Relaxed structures: Im-3m W(100) on Fm-3m Cs2ZrCl6(100)

5 cells of W(100) on 1 of Cs2ZrCl6(100), with [012] along [011]; the film is strained by +3.3% and +3.3% in the plane and −2.3% along its normal. The learned potential PET-MAD placed the film on the substrate, for up to three pairs of terminations. DFT then relaxed up to 6 Å on each side of the interface, with the rest of the substrate held and the rest of the film rigid, and the same atoms of each slab alone.

The interface (Cl24Cs8W40Zr4), relaxed in r2SCAN+rVV10:
76
Lattice="7.2954 0 0 0 7.2954 0 0 0 48" pbc="T T F"
Cl 3.64 3.64 7.238
Cs 3.635 7.294 7.478
Zr 3.651 3.646 9.732
Cl 5.387 5.397 9.749
Cl 1.911 1.891 9.762
Cl 5.386 1.891 9.751
Cl 1.902 5.39 9.757
Cl 3.653 3.646 12.209
Cs 0.006 3.647 12.336
Cs 3.65 7.293 12.391
Cl 7.293 7.291 12.495
Zr 0 0 14.97
Cl 1.75 1.75 14.97
Cl 5.546 1.75 14.97
Cl 1.75 5.546 14.97
Cl 5.546 5.546 14.97
Cl 0 0 17.444
Cs 3.648 0 17.549
Cs 0 3.648 17.549
Cl 3.648 3.648 17.654
Cl 1.898 1.898 20.128
Cl 5.397 1.898 20.128
Zr 3.648 3.648 20.128
Cl 1.898 5.397 20.128
Cl 5.397 5.397 20.128
Cl 3.646 3.649 22.604
Cs 3.642 0.003 22.741
Cs 7.295 3.656 22.698
Cl 7.293 0.007 22.808
Cl 1.737 1.754 25.245
Cl 5.543 5.562 25.238
Zr 7.288 0.011 25.26
Cl 5.512 1.706 25.312
Cl 1.769 5.613 25.324
Cs 7.282 3.661 27.343
Cl 7.275 0.014 27.913
W 6.498 1.294 30.236
W 0.73 6.086 30.236
W 3.621 0.08 30.282
W 2.433 2.909 30.262
W 4.801 4.489 30.258
W 7.26 3.704 31.541
W 1.438 0.798 31.634
W 4.412 2.234 31.64
W 2.821 5.171 31.634
W 5.788 6.596 31.635
W 3.613 0.054 33.242
W 6.563 1.515 33.224
W 2.145 2.993 33.217
W 5.085 4.409 33.22
W 0.667 5.884 33.225
W 1.425 0.788 34.73
W 4.352 2.244 34.727
W 7.263 3.7 34.723
W 2.879 5.158 34.727
W 5.805 6.613 34.73
W 3.615 0.053 36.313
W 6.533 1.512 36.313
W 2.156 2.971 36.313
W 5.074 4.43 36.313
W 0.697 5.889 36.313
W 1.426 0.783 37.81
W 4.345 2.242 37.81
W 7.263 3.701 37.81
W 2.885 5.16 37.81
W 5.804 6.619 37.81
W 3.617 0.054 39.446
W 6.535 1.513 39.446
W 2.158 2.972 39.446
W 5.076 4.431 39.446
W 0.699 5.89 39.446
W 1.431 0.782 40.752
W 4.349 2.241 40.752
W 7.267 3.7 40.752
W 2.89 5.159 40.752
W 5.808 6.618 40.752

The strained slab of Im-3m W(100) alone (W40), relaxed in r2SCAN+rVV10:
40
Lattice="7.2954 0 0 0 7.2954 0 0 0 24" pbc="T T F"
W 3.616 0.062 6.764
W 6.534 1.521 6.764
W 2.157 2.981 6.764
W 5.075 4.44 6.764
W 0.698 5.899 6.764
W 1.426 0.793 8.065
W 4.344 2.252 8.065
W 7.262 3.712 8.065
W 2.885 5.171 8.065
W 5.803 6.63 8.065
W 3.614 0.064 9.705
W 6.532 1.523 9.705
W 2.155 2.982 9.705
W 5.073 4.441 9.705
W 0.696 5.9 9.705
W 1.425 0.793 11.191
W 4.343 2.252 11.191
W 7.261 3.711 11.191
W 2.884 5.17 11.191
W 5.802 6.629 11.191
W 3.614 0.064 12.788
W 6.532 1.523 12.788
W 2.154 2.982 12.788
W 5.073 4.441 12.788
W 0.695 5.9 12.788
W 1.425 0.794 14.285
W 4.343 2.253 14.285
W 7.261 3.712 14.285
W 2.884 5.171 14.285
W 5.802 6.63 14.285
W 3.616 0.065 15.921
W 6.534 1.524 15.921
W 2.157 2.983 15.921
W 5.075 4.442 15.921
W 0.698 5.901 15.921
W 1.43 0.792 17.227
W 4.348 2.252 17.227
W 7.266 3.711 17.227
W 2.889 5.17 17.227
W 5.807 6.629 17.227
